Relaxed surfaces of NbWB2 (Amm2)

Miller indices refer to the conventional cell with roughly a = 3.1 Å, b = 3.2 Å, c = 8.6 Å. A slab's termination, or an adsorbate's site, needn't be the most stable one. Unless it was free, the lattice is the bulk crystal's, which may come from another functional.

A (111) slab (8 B, 4 Nb and 4 W atoms), relaxed in r2SCAN with the first 8 atoms held:
16
Lattice="4.493 0 0 -1.16 4.4368 0 0 0 22.124" pbc="T T F"
B 1.183 1.525 6.192
B 0.12 0.125 6.504
W 3.444 2.111 6.507
Nb 1.197 3.881 6.752
B 3.48 0.875 8.312
W 1.234 1.559 8.491
Nb 3.48 3.303 8.947
B 1.234 4.038 9.14
B 1.299 0.308 10.499
W 3.544 0.996 10.682
Nb 1.307 2.713 11.087
B 3.539 3.445 11.321
W 1.339 0.404 12.746
B 2.418 4.163 12.889
Nb 3.61 2.164 13.271
B 1.335 2.827 13.418

A (111) slab (8 B, 4 Nb and 4 W atoms), relaxed in r2SCAN with the first 8 atoms held:
16
Lattice="4.493 0 0 -1.16 4.4368 0 0 0 22.124" pbc="T T F"
B 1.342 2.848 6.189
Nb 3.613 2.185 6.351
B 2.422 4.187 6.721
W 1.342 0.422 6.877
B 3.554 3.47 8.312
Nb 1.307 2.735 8.504
W 3.554 0.991 8.961
B 1.307 0.307 9.14
B 1.247 4.035 10.524
Nb 3.499 3.308 10.724
W 1.239 1.568 11.078
B 3.471 0.9 11.258
Nb 1.221 3.89 12.88
B 0.146 0.121 13.149
W 3.463 2.103 13.108
B 1.202 1.527 13.413

A (111) slab with CO added as an adsorbate (16 B, 1 C, 8 Nb, 1 O and 8 W atoms), relaxed in r2SCAN with the first 16 atoms held:
34
Lattice="3.333 4.4368 0 -5.653 4.4368 0 0 0 22.124" pbc="T T F"
B -4.47 5.962 6.192
B 0.023 5.962 6.192
W -1.049 2.111 6.507
B -5.533 4.562 6.504
B -1.04 4.562 6.504
W -2.209 6.548 6.507
Nb -3.296 3.881 6.752
Nb 1.197 3.881 6.752
B -1.013 0.875 8.312
B -2.173 5.312 8.312
W -4.419 5.996 8.491
W 0.074 5.996 8.491
Nb -1.013 3.303 8.947
Nb -2.173 7.74 8.947
B -3.259 4.038 9.14
B 1.234 4.038 9.14
B -4.351 4.747 10.474
B 0.142 4.751 10.487
W -0.929 0.991 10.698
W -2.119 5.43 10.683
Nb -3.188 2.72 11.078
Nb 1.308 2.725 11.091
B -0.948 3.463 11.345
B -2.131 7.852 11.328
W -4.291 4.798 12.744
W 0.189 4.928 12.726
B -2.025 4.151 12.807
B 2.478 4.233 12.757
Nb -0.788 2.203 13.35
B -3.1 2.802 13.403
Nb -2.061 6.615 13.431
B 1.308 3.177 13.507
C -4.1 6.267 14.274
O -3.1 6.297 15.183

A (111) slab with CO added as an adsorbate (16 B, 1 C, 8 Nb, 1 O and 8 W atoms), relaxed in r2SCAN with the first 16 atoms held:
34
Lattice="3.333 4.4368 0 -5.653 4.4368 0 0 0 22.124" pbc="T T F"
B -3.15 2.848 6.189
B 1.342 2.848 6.189
Nb -0.88 2.185 6.351
Nb -2.04 6.622 6.351
B -2.071 4.187 6.721
B 2.422 4.187 6.721
W -4.311 4.858 6.877
W 0.182 4.858 6.877
B -0.939 3.47 8.312
B -2.099 7.907 8.312
Nb -3.186 2.735 8.504
Nb 1.307 2.735 8.504
W -0.939 0.991 8.961
W -2.099 5.428 8.961
B -4.346 4.744 9.14
B 0.147 4.744 9.14
B -3.249 4.036 10.528
B 1.251 4.033 10.53
Nb -0.994 3.31 10.71
Nb -2.153 7.744 10.723
W -4.429 6.007 11.095
W 0.098 6.004 11.088
B -1.015 0.887 11.256
B -2.172 5.331 11.259
Nb -3.281 3.89 12.882
Nb 1.221 3.882 12.881
B -1.025 4.575 13.054
W -2.198 6.546 13.105
W -1.042 2.109 13.195
B -5.507 4.555 13.151
B -4.425 5.94 13.424
B 0.017 5.962 13.399
C -1.087 2.498 15.202
O -1.115 2.701 16.329

A (111) slab (16 B, 8 Nb and 8 W atoms), relaxed in r2SCAN with the first 16 atoms held:
32
Lattice="3.333 4.4368 0 -5.653 4.4368 0 0 0 22.124" pbc="T T F"
B -4.47 5.962 6.192
B 0.023 5.962 6.192
W -1.049 2.111 6.507
B -5.533 4.562 6.504
B -1.04 4.562 6.504
W -2.209 6.548 6.507
Nb -3.296 3.881 6.752
Nb 1.197 3.881 6.752
B -1.013 0.875 8.312
B -2.173 5.312 8.312
W -4.419 5.996 8.491
W 0.074 5.996 8.491
Nb -1.013 3.303 8.947
Nb -2.173 7.74 8.947
B -3.259 4.038 9.14
B 1.234 4.038 9.14
B -4.353 4.745 10.498
B 0.14 4.745 10.498
W -0.95 0.995 10.683
W -2.109 5.431 10.683
Nb -3.187 2.714 11.087
Nb 1.306 2.714 11.088
B -0.955 3.445 11.32
B -2.116 7.882 11.32
W -4.316 4.839 12.745
W 0.175 4.839 12.747
B -2.077 4.161 12.888
B 2.415 4.164 12.895
Nb -0.884 2.161 13.271
Nb -2.047 6.6 13.271
B -3.162 2.828 13.418
B 1.332 2.828 13.42
